Relaxed structures from a DFT study of the reaction H2O(g) → OH* + H* (dissociative adsorption; OH goes to the In atom and H to the N atom) at two bonded surface atoms (bare In and bare N) on clean InN(10-10)

They can include metastable forms and reference structures, such as a clean host or a free molecule. Learned potentials proposed many of the starting structures, and made any amorphous part.

A slab (H18In48N48O), relaxed in r2SCAN+rVV10 with the first 48 atoms held:
115
Lattice="14.1508 0 0 0 11.4112 0 0 0 25" pbc="T T F"
H 0 5.147 6
H 3.538 5.147 6
H 7.075 5.147 6
H 10.613 5.147 6
H 0 10.852 6
H 3.538 10.852 6
H 7.075 10.852 6
H 10.613 10.852 6
H 0 2.487 6.701
H 3.538 2.487 6.701
H 7.075 2.487 6.701
H 10.613 2.487 6.701
H 0 8.193 6.701
H 3.538 8.193 6.701
H 7.075 8.193 6.701
H 10.613 8.193 6.701
In 0 0 7.658
In 3.538 0 7.658
In 7.075 0 7.658
In 10.613 0 7.658
N 0 2.165 7.658
N 3.538 2.165 7.658
N 7.075 2.165 7.658
N 10.613 2.165 7.658
In 0 5.706 7.658
In 3.538 5.706 7.658
In 7.075 5.706 7.658
In 10.613 5.706 7.658
N 0 7.87 7.658
N 3.538 7.87 7.658
N 7.075 7.87 7.658
N 10.613 7.87 7.658
In 1.769 2.853 8.68
In 5.307 2.853 8.68
In 8.844 2.853 8.68
In 12.382 2.853 8.68
N 1.769 5.018 8.68
N 5.307 5.018 8.68
N 8.844 5.018 8.68
N 12.382 5.018 8.68
In 1.769 8.558 8.68
In 5.307 8.558 8.68
In 8.844 8.558 8.68
In 12.382 8.558 8.68
N 1.769 10.723 8.68
N 5.307 10.723 8.68
N 8.844 10.723 8.68
N 12.382 10.723 8.68
N 1.767 2.13 10.704
N 5.308 2.132 10.703
N 8.844 2.13 10.702
N 12.381 2.131 10.702
In 1.769 5.655 10.738
In 5.308 5.654 10.738
In 8.845 5.655 10.735
In 12.382 5.654 10.738
N 1.769 7.835 10.703
N 5.306 7.834 10.702
N 8.844 7.835 10.702
N 12.383 7.834 10.702
In 1.768 11.362 10.737
In 5.305 11.363 10.735
In 8.845 11.362 10.736
In 12.382 11.363 10.736
In 3.537 2.846 11.693
In 7.079 2.844 11.701
In 10.612 2.844 11.701
In 14.147 2.845 11.698
In 7.074 8.55 11.694
In 0 8.552 11.696
In 3.538 8.55 11.696
In 10.614 8.551 11.693
N 0 4.998 11.768
N 3.539 4.999 11.771
N 7.078 4.998 11.77
N 10.611 4.999 11.768
N 0 10.705 11.768
N 3.538 10.704 11.767
N 7.074 10.703 11.762
N 10.614 10.703 11.764
N 3.534 2.116 13.777
N 7.067 2.111 13.777
N 10.623 2.112 13.772
N 14.145 2.118 13.785
N 0.002 7.819 13.779
N 3.537 7.82 13.781
N 7.074 7.823 13.778
N 10.613 7.824 13.776
In 3.542 5.666 13.887
In 7.091 5.665 13.88
In 10.6 5.666 13.878
In 14.148 5.665 13.884
In 3.537 11.373 13.882
In 7.068 11.368 13.875
In 10.621 11.37 13.879
In 14.149 11.374 13.885
In 1.765 3 14.545
In 5.303 3.003 14.536
In 1.769 8.707 14.545
In 5.306 8.706 14.543
In 8.845 8.715 14.535
In 12.383 8.702 14.543
In 8.847 2.928 14.586
In 12.375 3.005 14.556
N 1.77 5.02 14.826
N 5.317 5.022 14.832
N 8.845 5.007 14.832
N 12.375 5.028 14.825
N 1.768 10.727 14.826
N 5.304 10.726 14.83
N 8.843 10.735 14.817
N 12.384 10.72 14.829
H 8.916 4.252 16.485
O 9.023 3.316 16.859
H 8.313 3.155 17.491

A slab (H18In48N48O), relaxed in r2SCAN+rVV10 with the first 48 atoms held:
115
Lattice="14.1508 0 0 0 11.4112 0 0 0 25" pbc="T T F"
H 0 5.147 6
H 3.538 5.147 6
H 7.075 5.147 6
H 10.613 5.147 6
H 0 10.852 6
H 3.538 10.852 6
H 7.075 10.852 6
H 10.613 10.852 6
H 0 2.487 6.701
H 3.538 2.487 6.701
H 7.075 2.487 6.701
H 10.613 2.487 6.701
H 0 8.193 6.701
H 3.538 8.193 6.701
H 7.075 8.193 6.701
H 10.613 8.193 6.701
In 0 0 7.658
In 3.538 0 7.658
In 7.075 0 7.658
In 10.613 0 7.658
N 0 2.165 7.658
N 3.538 2.165 7.658
N 7.075 2.165 7.658
N 10.613 2.165 7.658
In 0 5.706 7.658
In 3.538 5.706 7.658
In 7.075 5.706 7.658
In 10.613 5.706 7.658
N 0 7.87 7.658
N 3.538 7.87 7.658
N 7.075 7.87 7.658
N 10.613 7.87 7.658
In 1.769 2.853 8.68
In 5.307 2.853 8.68
In 8.844 2.853 8.68
In 12.382 2.853 8.68
N 1.769 5.018 8.68
N 5.307 5.018 8.68
N 8.844 5.018 8.68
N 12.382 5.018 8.68
In 1.769 8.558 8.68
In 5.307 8.558 8.68
In 8.844 8.558 8.68
In 12.382 8.558 8.68
N 1.769 10.723 8.68
N 5.307 10.723 8.68
N 8.844 10.723 8.68
N 12.382 10.723 8.68
N 1.77 2.131 10.702
N 5.306 2.13 10.703
N 8.844 2.132 10.703
N 12.384 2.13 10.703
In 1.77 5.654 10.738
In 5.306 5.656 10.735
In 8.843 5.654 10.738
In 12.382 5.655 10.738
N 1.768 7.834 10.702
N 5.307 7.835 10.702
N 8.845 7.834 10.702
N 12.382 7.835 10.703
In 1.768 11.363 10.736
In 5.306 11.362 10.736
In 8.846 11.364 10.735
In 12.382 11.361 10.737
In 0.003 2.845 11.698
In 3.539 2.844 11.702
In 7.072 2.845 11.699
In 10.615 2.846 11.693
In 0 8.552 11.696
In 3.536 8.551 11.694
In 7.077 8.55 11.693
In 10.613 8.55 11.696
N 0 4.998 11.768
N 3.54 4.999 11.769
N 7.073 4.999 11.769
N 10.611 4.999 11.771
N 0 10.705 11.768
N 3.537 10.704 11.765
N 7.077 10.703 11.762
N 10.613 10.704 11.768
N 0.005 2.118 13.784
N 3.529 2.112 13.774
N 7.084 2.112 13.774
N 10.618 2.116 13.777
N 3.538 7.824 13.777
N 7.077 7.824 13.778
N 10.612 7.821 13.781
N 14.149 7.82 13.778
In 0.002 5.666 13.884
In 3.552 5.666 13.881
In 7.06 5.665 13.879
In 10.607 5.667 13.888
In 0.001 11.374 13.885
In 3.53 11.371 13.88
In 7.083 11.369 13.874
In 10.614 11.373 13.883
In 8.848 3.002 14.534
In 12.386 3.002 14.545
In 1.768 8.702 14.544
In 5.306 8.714 14.535
In 8.844 8.708 14.544
In 12.382 8.707 14.545
In 5.305 2.93 14.586
In 1.774 3.005 14.556
N 1.775 5.027 14.824
N 5.306 5.008 14.833
N 8.833 5.021 14.832
N 12.38 5.022 14.826
N 1.766 10.721 14.828
N 5.308 10.735 14.816
N 8.846 10.728 14.832
N 12.382 10.726 14.826
H 5.296 4.239 16.5
O 5.216 3.299 16.869
H 5.967 3.139 17.451
